Relaxed point defects in LaSrInS4 (P21)

Each is one defect in a periodic cell, named by the atoms that it adds and removes. Nearby atoms may have rearranged, and its site needn't be the most stable one. Unless it was free, the lattice is the bulk crystal's, which may come from another functional.

Sr in place of one S atom (In8La8S31Sr9, charge +4), loosely relaxed in r2SCAN+rVV10:
56
Lattice="-4.4288 6.9207 -7.7374 -4.4288 -6.9207 -7.7374 -13.8361 0 -0.1489" pbc="T T T"
S -16.385 -0.195 -13.498
S -9.766 -0.152 -13.321
In -14.859 1.642 -12.953
S -20.08 -0.716 -12.749
In -7.955 1.278 -12.598
S -13.138 -1.155 -12.323
La -18.233 1.587 -11.984
La -11.691 1.381 -11.876
La -15.699 -2.031 -11.332
La -8.913 -1.939 -11.227
S -14.217 2.369 -10.702
S -7.022 2.455 -10.715
In -19.326 -1.707 -10.469
S -17.81 -3.585 -10.116
In -12.394 -1.985 -10.122
S -10.657 -3.707 -9.884
S -17.492 -0.085 -9.897
S -10.76 3.258 -9.873
S -17.608 3.283 -9.799
S -10.781 -0.182 -9.569
S -7.35 -1.23 -8.895
S -14.217 5.903 -8.776
S -14.293 -2.322 -8.658
S -7.344 5.657 -8.722
Sr -15.833 -5.025 -8.58
Sr -12.219 -5.508 -8.245
Sr -6.095 -5.418 -8.169
Sr -6.001 1.424 -8.154
Sr -12.806 1.548 -8.188
Sr -16.513 4.547 -7.367
Sr -9.73 -2.026 -7.295
Sr -16.498 -1.176 -7.326
Sr -9.729 4.789 -7.288
S -15.521 1.738 -6.921
S -8.537 2.028 -6.821
S -8.513 -4.774 -6.628
S -3.865 -3.836 -6.435
S -12.118 3.321 -5.893
S -5.191 3.352 -5.857
S -12.165 -3.58 -5.844
S -12.017 -0.276 -5.84
S -5.107 -0.277 -5.695
In -10.413 1.5 -5.398
In -3.578 1.598 -5.164
S -8.674 -1.134 -4.686
S -15.475 -1.095 -4.634
La -13.985 1.452 -4.442
La -7.08 1.481 -4.38
La -4.221 -1.975 -3.476
La -11.262 -1.856 -3.514
S -9.655 2.211 -3.165
S -2.666 2.57 -3.129
In -14.823 -1.891 -2.398
In -7.891 -1.784 -2.449
S -6.021 -0.167 -2.08
S -13.13 -0.083 -1.975

Sr in place of one S atom (In8La8S31Sr9, charge -2), loosely relaxed in r2SCAN+rVV10:
56
Lattice="-4.4288 6.9207 -7.7374 -4.4288 -6.9207 -7.7374 -13.8361 0 -0.1489" pbc="T T T"
S -16.648 -0.526 -13.849
S -9.586 0.068 -13.48
In -7.666 1.866 -13.372
S -20.303 -0.711 -12.887
S -13.06 -1.094 -12.372
In -15.029 1.149 -12.173
La -18.3 1.309 -12.181
La -11.423 1.666 -11.998
La -15.836 -1.927 -11.275
La -8.803 -1.644 -11.313
In -19.162 -2.262 -11.119
S -7.124 2.485 -10.878
S -13.755 2.81 -10.631
In -12.405 -1.799 -10.117
S -10.604 -3.461 -9.853
S -17.785 -0.298 -9.909
S -17.668 3.105 -9.871
S -10.611 3.352 -9.655
S -10.67 -0.03 -9.631
S -17.469 -3.886 -9.449
S -7.156 -1.544 -9.031
S -14.35 5.646 -8.834
S -14.332 -1.349 -8.736
S -7.274 5.596 -8.74
Sr -15.411 -5.562 -8.62
Sr -6.125 1.214 -8.376
Sr -6.214 -5.376 -8.106
Sr -12.863 1.436 -8.138
Sr -11.389 -5.377 -7.845
Sr -17.021 -1.819 -7.473
Sr -16.833 4.715 -7.484
Sr -9.484 -1.952 -7.31
Sr -9.704 4.795 -7.209
S -15.356 2.174 -6.774
S -8.445 2.032 -6.746
S -8.834 -4.937 -6.51
S -11.984 -0.295 -5.766
S -5.078 -0.108 -5.782
S -5.147 3.43 -5.783
S -12.238 -3.691 -5.725
S -5.365 -3.418 -5.712
S -11.917 3.162 -5.748
In -3.441 1.63 -5.271
In -10.258 1.371 -5.23
S -15.597 -1.073 -4.829
S -8.662 -0.951 -4.656
La -6.924 1.648 -4.32
La -13.922 1.596 -4.237
La -11.319 -2.047 -3.576
La -4.332 -1.927 -3.483
S -9.451 2.402 -3.068
S -2.813 2.315 -3.024
In -14.944 -2.127 -2.673
In -7.943 -1.872 -2.415
S -6.102 -0.132 -2.181
S -13.185 -0.275 -2.071

Sr in place of one S atom (In8La8S31Sr9, charge +3, atomic moments summing to 0.5 μB), loosely relaxed in r2SCAN+rVV10:
56
Lattice="-4.4288 6.9207 -7.7374 -4.4288 -6.9207 -7.7374 -13.8361 0 -0.1489" pbc="T T T"
S -16.392 -0.273 -13.488
S -9.545 -0.147 -13.488
In -7.865 1.606 -13.113
In -14.836 1.504 -12.812
S -19.992 -1.039 -12.653
S -13.102 -1.016 -12.399
La -11.451 1.633 -12.059
La -18.345 1.405 -12.046
La -15.645 -1.974 -11.249
La -8.771 -1.773 -11.245
S -7.104 2.378 -10.899
S -14.038 2.442 -10.73
In -19.289 -1.907 -10.411
In -12.304 -1.788 -10.202
S -10.606 -3.535 -9.886
S -17.54 -0.142 -9.879
S -17.636 3.166 -9.86
S -17.639 -3.651 -9.785
S -10.809 3.319 -9.765
S -10.62 -0.019 -9.721
S -7.26 -1.272 -8.799
Sr -15.651 -5.418 -8.724
S -14.205 -1.66 -8.695
S -7.292 5.381 -8.737
S -14.214 5.859 -8.731
Sr -6.267 -5.638 -8.212
Sr -12.878 1.334 -8.214
Sr -6.066 1.481 -8.198
Sr -11.919 -5.395 -8.121
Sr -16.842 -1.547 -7.397
Sr -16.646 4.581 -7.392
Sr -9.682 -1.944 -7.303
Sr -9.724 4.744 -7.262
S -15.477 1.838 -6.881
S -8.732 -4.846 -6.763
S -8.539 2.02 -6.733
S -5.125 -3.541 -5.918
S -11.973 -0.298 -5.767
S -12.082 3.261 -5.774
S -5.171 3.388 -5.788
S -12.207 -3.66 -5.742
S -5.11 -0.156 -5.697
In -10.372 1.474 -5.248
In -3.512 1.629 -5.18
S -15.568 -1.09 -4.772
S -8.669 -1.071 -4.645
La -13.964 1.476 -4.406
La -6.983 1.573 -4.339
La -11.261 -1.984 -3.518
La -4.339 -1.988 -3.512
S -9.508 2.366 -3.066
S -2.617 2.522 -3.07
In -14.88 -2.069 -2.636
In -7.882 -1.712 -2.41
S -13.197 -0.216 -2.069
S -5.976 -0.111 -2.082

Sr in place of one In atom (In7La8S32Sr9, charge -1), loosely relaxed in r2SCAN+rVV10:
56
Lattice="-4.4288 6.9207 -7.7374 -4.4288 -6.9207 -7.7374 -13.8361 0 -0.1489" pbc="T T T"
S -16.407 -0.184 -13.562
S -9.837 -0.449 -13.466
Sr -7.739 1.301 -13.087
In -14.763 1.561 -13.051
S -20.055 -1.098 -12.596
S -13.213 -1.073 -12.462
La -18.229 1.676 -12.173
La -11.443 1.508 -12.111
La -8.868 -1.993 -11.269
La -15.74 -1.914 -11.285
S -14.022 2.407 -10.859
S -6.914 2.584 -10.738
In -19.299 -1.878 -10.362
In -12.385 -1.881 -10.282
S -17.695 -3.663 -9.861
S -17.573 -0.123 -9.859
S -17.513 3.274 -9.864
S -10.787 -3.689 -9.832
S -10.643 -0.153 -9.753
S -10.732 3.21 -9.777
S -14.254 -1.269 -8.872
S -7.361 -1.28 -8.851
S -14.173 5.556 -8.804
S -7.347 5.614 -8.783
Sr -12.837 -5.521 -8.313
Sr -12.895 1.403 -8.285
Sr -6.057 -5.589 -8.178
Sr -5.964 1.398 -8.236
Sr -16.655 -2.091 -7.384
Sr -16.693 4.728 -7.419
Sr -9.756 -2.061 -7.339
Sr -9.78 4.86 -7.348
S -15.067 -4.562 -6.891
S -8.53 -4.833 -6.826
S -15.383 2.043 -6.84
S -8.48 2.098 -6.804
S -12.103 3.355 -5.875
S -5.229 -3.627 -5.759
S -11.94 -3.506 -5.827
S -5.037 -0.292 -5.772
S -11.957 -0.185 -5.808
S -5.116 3.208 -5.826
In -10.368 1.617 -5.366
In -3.412 1.455 -5.242
S -15.552 -1.04 -4.785
S -8.645 -1.07 -4.741
La -13.93 1.519 -4.377
La -7.009 1.48 -4.367
La -4.341 -2.013 -3.501
La -11.227 -1.857 -3.515
S -9.619 2.379 -3.155
S -2.698 2.379 -3.061
In -14.868 -1.986 -2.572
In -7.894 -1.923 -2.542
S -6.171 -0.157 -2.052
S -13.153 -0.148 -2.039

La in place of one S atom (In8La9S31Sr8, charge +1), loosely relaxed in r2SCAN+rVV10:
56
Lattice="-4.4288 6.9207 -7.7374 -4.4288 -6.9207 -7.7374 -13.8361 0 -0.1489" pbc="T T T"
S -16.595 -0.525 -13.771
S -9.44 -0.016 -13.467
S -20.035 -1.172 -12.603
S -12.979 -1.164 -12.45
In -14.971 1.238 -12.305
La -18.269 1.273 -12.174
La -11.431 1.63 -12.06
La -15.689 -1.834 -11.384
La -8.839 -1.693 -11.266
S -7.04 2.409 -11.009
S -13.825 2.922 -10.598
In -19.421 -1.993 -10.363
In -12.357 -1.861 -10.186
S -10.594 -3.555 -9.864
S -17.697 -0.223 -9.853
S -17.586 3.152 -9.877
S -17.607 -3.655 -9.85
S -10.628 3.31 -9.768
S -10.72 -0.045 -9.692
La -15.68 -5.414 -8.919
S -7.388 -1.275 -8.767
S -7.261 5.348 -8.78
S -14.296 -1.631 -8.746
Sr -6.087 1.48 -8.288
Sr -12.886 1.39 -8.228
Sr -6.394 -5.717 -8.148
Sr -11.696 -5.454 -7.968
Sr -16.919 -1.668 -7.426
Sr -16.746 4.726 -7.409
Sr -9.754 4.793 -7.293
Sr -9.727 -2.133 -7.22
S -15.465 1.988 -6.896
S -8.481 2.111 -6.754
S -8.878 -5.047 -6.571
In -17.059 -5.094 -5.863
S -5.268 -3.492 -5.892
S -12.025 -0.337 -5.829
S -12.026 3.163 -5.785
S -5.18 3.44 -5.79
S -12.16 -3.718 -5.7
S -5.078 -0.099 -5.748
In -10.315 1.371 -5.35
In -3.501 1.696 -5.22
S -15.574 -1.067 -4.832
S -8.697 -0.913 -4.706
La -13.989 1.477 -4.452
La -6.976 1.607 -4.355
La -11.31 -1.985 -3.574
La -4.373 -1.991 -3.551
S -9.542 2.398 -3.126
S -2.644 2.449 -3.026
In -14.947 -2.249 -2.772
In -7.966 -1.862 -2.481
S -6.07 -0.165 -2.169
S -13.236 -0.201 -2.1
S -9.866 -0.851 -1.074

La in place of one S atom (In8La9S31Sr8, charge +3), loosely relaxed in r2SCAN+rVV10:
56
Lattice="-4.4288 6.9207 -7.7374 -4.4288 -6.9207 -7.7374 -13.8361 0 -0.1489" pbc="T T T"
S -16.391 -0.285 -13.462
S -9.492 -0.008 -13.412
In -7.69 1.827 -13.377
In -14.84 1.472 -12.71
S -19.983 -1.125 -12.637
S -13.173 -1.015 -12.185
La -18.417 1.377 -12.071
La -11.386 1.666 -12.016
La -15.697 -2.061 -11.258
La -8.808 -1.684 -11.254
S -7.125 2.41 -10.905
S -13.998 2.53 -10.697
In -19.338 -1.96 -10.415
In -12.404 -1.824 -9.984
S -10.618 -3.522 -9.91
S -17.545 -0.218 -9.875
S -17.599 3.145 -9.863
S -17.71 -3.744 -9.762
S -10.774 3.406 -9.699
S -10.75 -0.034 -9.568
La -15.612 -5.356 -8.851
S -7.283 -1.263 -8.794
S -7.237 5.464 -8.745
S -14.191 5.995 -8.747
S -14.336 -2.483 -8.577
Sr -6.238 -5.603 -8.171
Sr -6.052 1.469 -8.24
Sr -12.76 1.665 -8.174
Sr -11.88 -5.358 -8.074
Sr -16.912 -1.662 -7.368
Sr -16.665 4.659 -7.412
Sr -9.645 -2.07 -7.302
Sr -9.636 4.895 -7.208
S -15.451 1.877 -6.918
S -8.492 2.134 -6.782
S -8.752 -4.989 -6.725
S -12.005 -0.33 -5.883
S -5.256 -3.455 -5.819
S -12.062 3.253 -5.753
S -5.167 3.471 -5.816
S -12.167 -3.69 -5.686
S -5.071 -0.094 -5.71
In -10.339 1.38 -5.424
In -3.505 1.722 -5.233
S -15.533 -1.119 -4.791
S -8.672 -1.071 -4.688
La -14 1.416 -4.442
La -6.953 1.622 -4.378
La -11.277 -1.985 -3.563
La -4.334 -1.94 -3.503
S -9.557 2.244 -3.227
S -2.633 2.489 -3.07
In -14.924 -2.197 -2.677
In -7.863 -1.653 -2.449
S -13.134 -0.231 -2.078
S -5.979 -0.049 -2.112

La in place of one S atom (In8La9S31Sr8, charge +5), relaxed in r2SCAN+rVV10:
56
Lattice="-4.4288 6.9207 -7.7374 -4.4288 -6.9207 -7.7374 -13.8361 0 -0.1489" pbc="T T T"
S -16.399 -0.186 -13.484
S -9.791 -0.089 -13.302
In -14.872 1.634 -12.871
S -20.069 -0.748 -12.738
In -7.9 1.25 -12.616
S -13.164 -1.104 -12.26
La -18.253 1.592 -11.996
La -11.696 1.426 -11.84
La -15.711 -2.021 -11.354
La -8.933 -1.921 -11.237
S -7.065 2.468 -10.706
S -14.213 2.427 -10.648
In -19.341 -1.776 -10.455
S -17.756 -3.648 -10.136
In -12.417 -1.945 -10.065
S -10.682 -3.679 -9.902
S -17.523 -0.131 -9.911
S -17.589 3.258 -9.791
S -10.787 3.329 -9.84
S -10.796 -0.155 -9.534
S -7.35 -1.273 -8.879
S -14.246 6.044 -8.764
La -15.807 -5.14 -8.745
S -7.325 5.657 -8.692
S -14.306 -2.528 -8.612
Sr -12.159 -5.429 -8.171
Sr -6.14 -5.44 -8.183
Sr -6.018 1.385 -8.152
Sr -12.782 1.616 -8.174
Sr -16.493 4.524 -7.361
Sr -9.714 -2.039 -7.28
Sr -16.473 -1.182 -7.326
Sr -9.719 4.831 -7.255
S -15.524 1.707 -6.956
S -17.462 -3.971 -6.76
S -8.523 2.074 -6.826
S -8.561 -4.813 -6.614
S -12.036 -0.287 -5.87
S -12.12 3.333 -5.886
S -5.193 3.375 -5.871
S -12.163 -3.568 -5.798
S -5.08 -0.279 -5.684
In -10.416 1.474 -5.473
In -3.58 1.628 -5.192
S -8.681 -1.098 -4.683
S -15.476 -1.124 -4.62
La -14.004 1.419 -4.484
La -7.072 1.499 -4.397
La -11.265 -1.865 -3.549
La -4.235 -1.912 -3.406
S -9.696 2.219 -3.228
S -2.648 2.592 -3.152
In -14.853 -1.973 -2.399
In -7.907 -1.706 -2.437
S -13.144 -0.111 -1.984
S -6.026 -0.112 -2.048

La in place of one S atom (In8La9S31Sr8, charge -1), loosely relaxed in r2SCAN+rVV10:
56
Lattice="-4.4288 6.9207 -7.7374 -4.4288 -6.9207 -7.7374 -13.8361 0 -0.1489" pbc="T T T"
S -9.427 -0.12 -13.555
S -16.399 -0.28 -13.477
In -7.731 1.622 -13.092
In -14.553 1.197 -13.038
S -20.089 -0.867 -12.748
S -13.032 -1.168 -12.214
La -18.228 1.648 -12.03
La -11.307 1.457 -11.935
La -8.928 -1.859 -11.206
La -15.561 -2.031 -11.116
S -13.895 2.382 -10.994
S -7.094 2.424 -10.877
In -19.389 -1.916 -10.618
S -17.753 -0.164 -9.977
S -10.499 -3.781 -9.933
S -17.735 -3.636 -9.813
S -10.615 3.262 -9.753
In -12.469 -2.094 -9.684
S -10.714 -0.181 -9.582
S -17.334 3.018 -9.629
S -6.947 5.269 -8.976
S -7.263 -1.24 -8.869
S -14.044 5.31 -8.713
S -14.862 -0.481 -8.641
Sr -5.978 -5.77 -8.349
Sr -12.838 -5.621 -8.317
Sr -13.054 1.996 -8.292
Sr -6.098 1.606 -8.227
Sr -17.423 -1.727 -7.549
Sr -16.9 4.942 -7.49
Sr -9.414 -2.377 -7.371
Sr -9.514 4.723 -7.208
S -15.242 -4.37 -6.877
S -8.315 -5.12 -6.785
S -8.667 1.928 -6.756
La -13.793 -1.925 -6.59
S -15.343 2.568 -6.609
S -11.684 -3.641 -5.875
S -5.256 3.418 -5.806
S -5.135 -3.573 -5.704
S -5.221 -0.039 -5.7
S -11.965 3.295 -5.742
In -10.64 1.011 -5.384
In -3.468 1.704 -5.299
S -15.833 -0.624 -5.053
S -8.626 -1.183 -4.745
La -7.17 1.617 -4.351
La -13.91 1.714 -4.34
La -4.276 -1.87 -3.451
La -11.162 -2.061 -3.383
In -14.502 -2.167 -3.186
S -9.747 2.132 -3.14
S -2.666 2.546 -3.055
In -7.77 -1.86 -2.555
S -13.056 -0.176 -2.223
S -6.111 -0.122 -1.977

La in place of one S atom (In8La9S31Sr8, charge +2, atomic moments summing to 0.6 μB), loosely relaxed in r2SCAN+rVV10:
56
Lattice="-4.4288 6.9207 -7.7374 -4.4288 -6.9207 -7.7374 -13.8361 0 -0.1489" pbc="T T T"
S -16.484 -0.407 -13.654
S -9.432 -0.033 -13.472
S -19.98 -1.162 -12.621
In -14.914 1.344 -12.561
S -13.074 -1.046 -12.406
La -18.341 1.327 -12.138
La -11.399 1.633 -12.071
La -15.69 -1.889 -11.321
La -8.79 -1.705 -11.273
S -7.089 2.396 -10.978
S -13.908 2.724 -10.68
In -19.374 -1.988 -10.378
In -12.335 -1.828 -10.193
S -10.597 -3.544 -9.896
S -17.637 -0.209 -9.875
S -17.611 3.138 -9.874
S -17.605 -3.684 -9.802
S -10.719 3.307 -9.753
S -10.674 -0.04 -9.698
La -15.692 -5.469 -8.897
S -7.334 -1.275 -8.776
S -7.275 5.365 -8.767
S -14.269 5.995 -8.772
S -14.264 -1.658 -8.729
Sr -6.089 1.471 -8.261
Sr -6.34 -5.704 -8.168
Sr -12.888 1.37 -8.229
Sr -11.77 -5.416 -8.042
Sr -16.901 -1.648 -7.411
Sr -16.752 4.685 -7.398
Sr -9.713 -2.063 -7.267
Sr -9.739 4.786 -7.286
S -15.475 1.947 -6.898
S -8.849 -4.988 -6.675
S -8.504 2.098 -6.739
S -5.261 -3.487 -5.881
In -17.072 -5.093 -5.849
S -12.016 -0.323 -5.814
S -12.056 3.207 -5.774
S -5.194 3.431 -5.788
S -12.189 -3.709 -5.726
S -5.085 -0.109 -5.734
In -10.347 1.407 -5.329
In -3.51 1.691 -5.212
S -15.581 -1.083 -4.813
S -8.716 -0.963 -4.681
La -13.997 1.467 -4.447
La -6.977 1.586 -4.353
La -11.312 -2.017 -3.582
La -4.381 -1.986 -3.539
S -9.551 2.378 -3.095
S -2.634 2.465 -3.034
In -14.966 -2.249 -2.745
In -7.97 -1.85 -2.479
S -13.216 -0.235 -2.104
S -6.075 -0.167 -2.146

La in place of one S atom (In8La9S31Sr8, charge +4, atomic moments summing to 0.5 μB), loosely relaxed in r2SCAN+rVV10:
56
Lattice="-4.4288 6.9207 -7.7374 -4.4288 -6.9207 -7.7374 -13.8361 0 -0.1489" pbc="T T T"
S -16.38 -0.276 -13.475
S -9.588 -0.095 -13.432
In -7.841 1.616 -13.126
S -20.027 -0.978 -12.659
In -14.831 1.487 -12.734
S -13.169 -1.016 -12.193
La -18.315 1.422 -12.055
La -11.448 1.667 -12.012
La -15.694 -2.058 -11.285
La -8.837 -1.762 -11.25
S -7.07 2.409 -10.909
S -14.025 2.508 -10.683
In -19.34 -1.901 -10.441
In -12.407 -1.837 -9.993
S -10.645 -3.555 -9.894
S -17.525 -0.193 -9.898
S -17.582 3.181 -9.857
S -17.704 -3.704 -9.807
S -10.781 3.395 -9.733
S -10.752 -0.045 -9.593
La -15.662 -5.32 -8.826
S -7.294 -1.254 -8.819
S -14.193 6.039 -8.754
S -7.253 5.473 -8.73
S -14.331 -2.538 -8.57
Sr -6.237 -5.571 -8.196
Sr -6.04 1.466 -8.218
Sr -12.76 1.64 -8.177
Sr -11.923 -5.383 -8.088
Sr -16.813 -1.491 -7.363
Sr -16.584 4.577 -7.388
Sr -9.656 -2.055 -7.294
Sr -9.653 4.872 -7.22
S -15.485 1.748 -6.952
S -8.501 2.124 -6.796
S -8.713 -4.954 -6.707
S -5.079 -3.507 -5.898
S -12.016 -0.328 -5.879
S -12.087 3.267 -5.775
S -5.158 3.429 -5.836
S -12.143 -3.667 -5.722
S -5.102 -0.128 -5.69
In -10.361 1.393 -5.455
In -3.516 1.676 -5.209
S -15.53 -1.097 -4.743
S -8.65 -1.072 -4.693
La -13.99 1.422 -4.452
La -6.991 1.614 -4.382
La -11.246 -1.96 -3.58
La -4.315 -1.934 -3.488
S -9.634 2.206 -3.214
S -2.617 2.549 -3.097
In -14.873 -2.101 -2.608
In -7.86 -1.646 -2.445
S -13.115 -0.194 -2.062
S -5.974 -0.052 -2.095

In in place of one S atom (In9La8S31Sr8, charge +1), relaxed in r2SCAN+rVV10:
56
Lattice="-4.4288 6.9207 -7.7374 -4.4288 -6.9207 -7.7374 -13.8361 0 -0.1489" pbc="T T T"
S -16.391 -0.246 -13.524
S -9.404 -0.088 -13.415
In -21.405 1.744 -13.439
In -14.797 1.528 -12.951
S -19.963 -1.123 -12.569
S -13.105 -1.04 -12.415
La -18.421 1.429 -12.074
La -11.347 1.593 -12.067
La -15.675 -1.938 -11.26
La -8.769 -1.796 -11.223
S -14.024 2.444 -10.817
S -7.093 2.483 -10.745
In -19.301 -1.982 -10.357
In -12.32 -1.808 -10.212
S -17.602 -3.704 -9.772
S -10.691 -3.601 -9.825
S -17.589 -0.171 -9.834
S -17.598 3.181 -9.837
S -10.765 3.292 -9.754
S -10.614 -0.065 -9.688
S -14.232 -1.461 -8.759
S -7.286 -1.324 -8.75
S -14.238 5.686 -8.803
In -15.687 -5.549 -8.731
S -7.286 5.583 -8.732
Sr -12.923 1.371 -8.259
Sr -12.448 -5.447 -8.226
Sr -6.043 1.421 -8.193
Sr -6.087 -5.564 -8.147
Sr -16.847 -1.801 -7.384
Sr -16.738 4.761 -7.367
Sr -9.741 -2.054 -7.31
Sr -9.737 4.825 -7.289
S -15.434 2.027 -6.839
S -8.496 2.097 -6.75
S -8.559 -4.814 -6.733
S -12.177 -3.658 -5.809
S -5.146 -3.525 -5.804
S -11.975 -0.266 -5.801
S -12.075 3.29 -5.807
S -5.181 3.389 -5.754
S -5.058 -0.157 -5.7
In -10.362 1.503 -5.326
In -3.477 1.641 -5.2
S -15.547 -1.091 -4.773
S -8.685 -1.047 -4.703
La -13.945 1.499 -4.404
La -7.005 1.564 -4.322
La -11.28 -1.995 -3.54
La -4.352 -1.954 -3.465
S -9.586 2.367 -3.119
S -2.635 2.442 -3.026
In -14.953 -2.158 -2.62
In -7.912 -1.821 -2.495
S -13.146 -0.205 -2.073
S -6.118 -0.108 -2.032

In in place of one S atom (In9La8S31Sr8, charge +3), loosely relaxed in r2SCAN+rVV10:
56
Lattice="-4.4288 6.9207 -7.7374 -4.4288 -6.9207 -7.7374 -13.8361 0 -0.1489" pbc="T T T"
S -16.307 -0.215 -13.64
S -9.443 -0.231 -13.442
In -14.737 1.621 -13.201
In -7.864 1.488 -12.607
S -13.034 -1.055 -12.518
S -19.975 -1.004 -12.507
La -18.126 1.438 -12.217
La -11.461 1.543 -12.129
La -8.758 -2.028 -11.266
La -15.658 -1.944 -11.345
S -14.035 2.45 -10.967
In -12.386 -2.108 -10.418
In -19.205 -1.78 -10.306
S -17.787 3.287 -10.022
S -10.679 -3.722 -9.862
S -17.66 -3.617 -9.867
S -17.378 -0.104 -9.832
S -10.708 3.261 -9.819
S -10.633 -0.163 -9.722
In -8.544 1.305 -9.606
S -14.137 -1.529 -8.865
S -14.222 5.577 -8.905
S -7.292 -1.034 -8.801
S -7.291 5.506 -8.791
Sr -13.073 1.334 -8.355
Sr -13.06 -5.485 -8.343
Sr -5.849 -5.522 -8.172
Sr -5.481 1.494 -8.075
Sr -16.629 -2.124 -7.369
Sr -9.785 -2.123 -7.381
Sr -16.661 4.917 -7.424
Sr -9.809 4.951 -7.381
S -8.416 2.093 -7.116
S -8.395 -4.793 -6.856
S -15.451 2.153 -6.858
S -15.471 -4.8 -6.552
S -12.059 -3.588 -5.961
S -12.042 3.339 -5.96
S -11.98 -0.208 -5.902
S -5.018 -0.217 -5.76
S -5.125 3.318 -5.775
S -5.043 -3.614 -5.62
In -10.329 1.548 -5.565
In -3.388 1.546 -5.166
S -15.619 -0.993 -4.811
S -8.673 -1.035 -4.827
La -6.977 1.469 -4.39
La -13.882 1.599 -4.441
La -11.281 -1.895 -3.618
La -4.415 -1.771 -3.467
S -9.545 2.403 -3.354
S -2.637 2.445 -3.008
In -7.947 -1.899 -2.62
In -14.782 -1.682 -2.624
S -13.009 -0.051 -2.098
S -6.268 -0.098 -2.051

In in place of one S atom (In9La8S31Sr8, charge +5), loosely relaxed in r2SCAN+rVV10:
56
Lattice="-4.4288 6.9207 -7.7374 -4.4288 -6.9207 -7.7374 -13.8361 0 -0.1489" pbc="T T T"
S -16.467 -0.431 -13.55
S -9.327 -0.069 -13.518
In -7.888 1.835 -13.076
In -14.618 1.011 -12.981
S -19.987 -1.011 -12.602
S -13.106 -1.141 -12.315
La -18.33 1.377 -12.062
La -11.363 1.512 -12.084
La -15.673 -2.16 -11.233
La -8.745 -1.707 -11.146
S -14.04 2.388 -11.07
S -7.059 2.498 -10.887
In -19.232 -1.926 -10.471
In -12.257 -1.714 -10.037
S -10.754 3.401 -9.974
S -17.429 -0.183 -9.928
S -17.687 -3.729 -9.843
S -17.673 3.124 -9.783
S -10.662 -3.51 -9.691
S -10.611 0.077 -9.638
S -7.258 5.656 -8.914
S -7.131 -1.316 -8.742
S -14.04 5.191 -8.74
S -14.24 -1.151 -8.623
Sr -12.984 1.91 -8.412
Sr -12.82 -5.783 -8.271
Sr -5.966 -5.555 -8.24
Sr -6.097 1.473 -8.204
Sr -17.281 -1.779 -7.534
Sr -16.731 4.922 -7.381
Sr -9.643 4.895 -7.363
Sr -9.335 -2.492 -7.273
S -15.338 -4.675 -6.984
S -8.528 -5.264 -6.869
S -15.436 2.148 -6.841
S -8.416 2.283 -6.68
In -14.065 -2.547 -6.609
S -5.296 -3.468 -5.852
S -11.979 -3.545 -5.847
S -12.002 2.849 -5.753
S -5.198 3.61 -5.778
S -5.091 -0.02 -5.678
In -3.542 1.847 -5.319
In -10.078 1.491 -5.117
S -15.4 -1.182 -5.008
S -9.084 -0.86 -4.813
La -14.148 1.575 -4.345
La -6.875 1.863 -4.258
La -4.356 -1.85 -3.516
La -11.252 -2.161 -3.319
S -2.77 2.47 -3.049
S -9.482 2.471 -2.931
In -7.866 -1.672 -2.702
In -14.802 -2.016 -2.634
S -13.05 -0.199 -2.278
S -6.156 -0.014 -2.095

In in place of one S atom (In9La8S31Sr8, charge -1), loosely relaxed in r2SCAN+rVV10:
56
Lattice="-4.4288 6.9207 -7.7374 -4.4288 -6.9207 -7.7374 -13.8361 0 -0.1489" pbc="T T T"
S -16.452 -0.286 -13.535
S -9.611 -0.047 -13.436
In -7.8 1.824 -13.311
In -14.858 1.473 -12.919
S -20.276 -0.709 -12.81
S -13.183 -1.073 -12.364
La -18.5 1.47 -12.209
La -11.442 1.566 -12.022
La -8.783 -1.766 -11.26
La -15.798 -2.028 -11.204
In -19.123 -2.175 -11.019
S -14.064 2.411 -10.798
S -7.158 2.515 -10.825
In -12.39 -1.859 -10.166
S -17.639 -0.169 -9.986
S -17.678 3.168 -9.921
S -10.686 -3.602 -9.835
S -10.739 3.251 -9.718
S -10.65 -0.112 -9.649
S -17.37 -3.899 -9.468
S -7.082 -1.52 -9
S -14.204 5.558 -8.849
S -14.284 -1.473 -8.698
S -7.302 5.617 -8.737
In -15.603 -5.416 -8.34
Sr -6.077 1.256 -8.345
Sr -12.398 -5.508 -8.245
Sr -12.934 1.339 -8.198
Sr -6.075 -5.447 -8.143
Sr -17.004 -1.815 -7.459
Sr -16.773 4.77 -7.452
Sr -9.54 -2.09 -7.38
Sr -9.724 4.809 -7.266
S -8.64 -4.923 -6.756
S -8.448 2.04 -6.79
S -15.354 2.183 -6.769
S -12.132 -3.652 -5.843
S -5.067 -0.138 -5.765
S -11.969 3.249 -5.832
S -5.137 3.388 -5.792
S -5.416 -3.441 -5.697
S -12.01 -0.238 -5.733
In -10.301 1.458 -5.313
In -3.426 1.606 -5.252
S -15.586 -1.065 -4.807
S -8.673 -1.073 -4.741
La -6.962 1.594 -4.356
La -13.903 1.649 -4.247
La -11.276 -1.987 -3.549
La -4.355 -1.941 -3.473
S -9.517 2.321 -3.113
S -2.769 2.346 -3.022
In -14.927 -2.027 -2.621
In -7.903 -1.908 -2.542
S -6.134 -0.147 -2.094
S -13.101 -0.214 -1.997
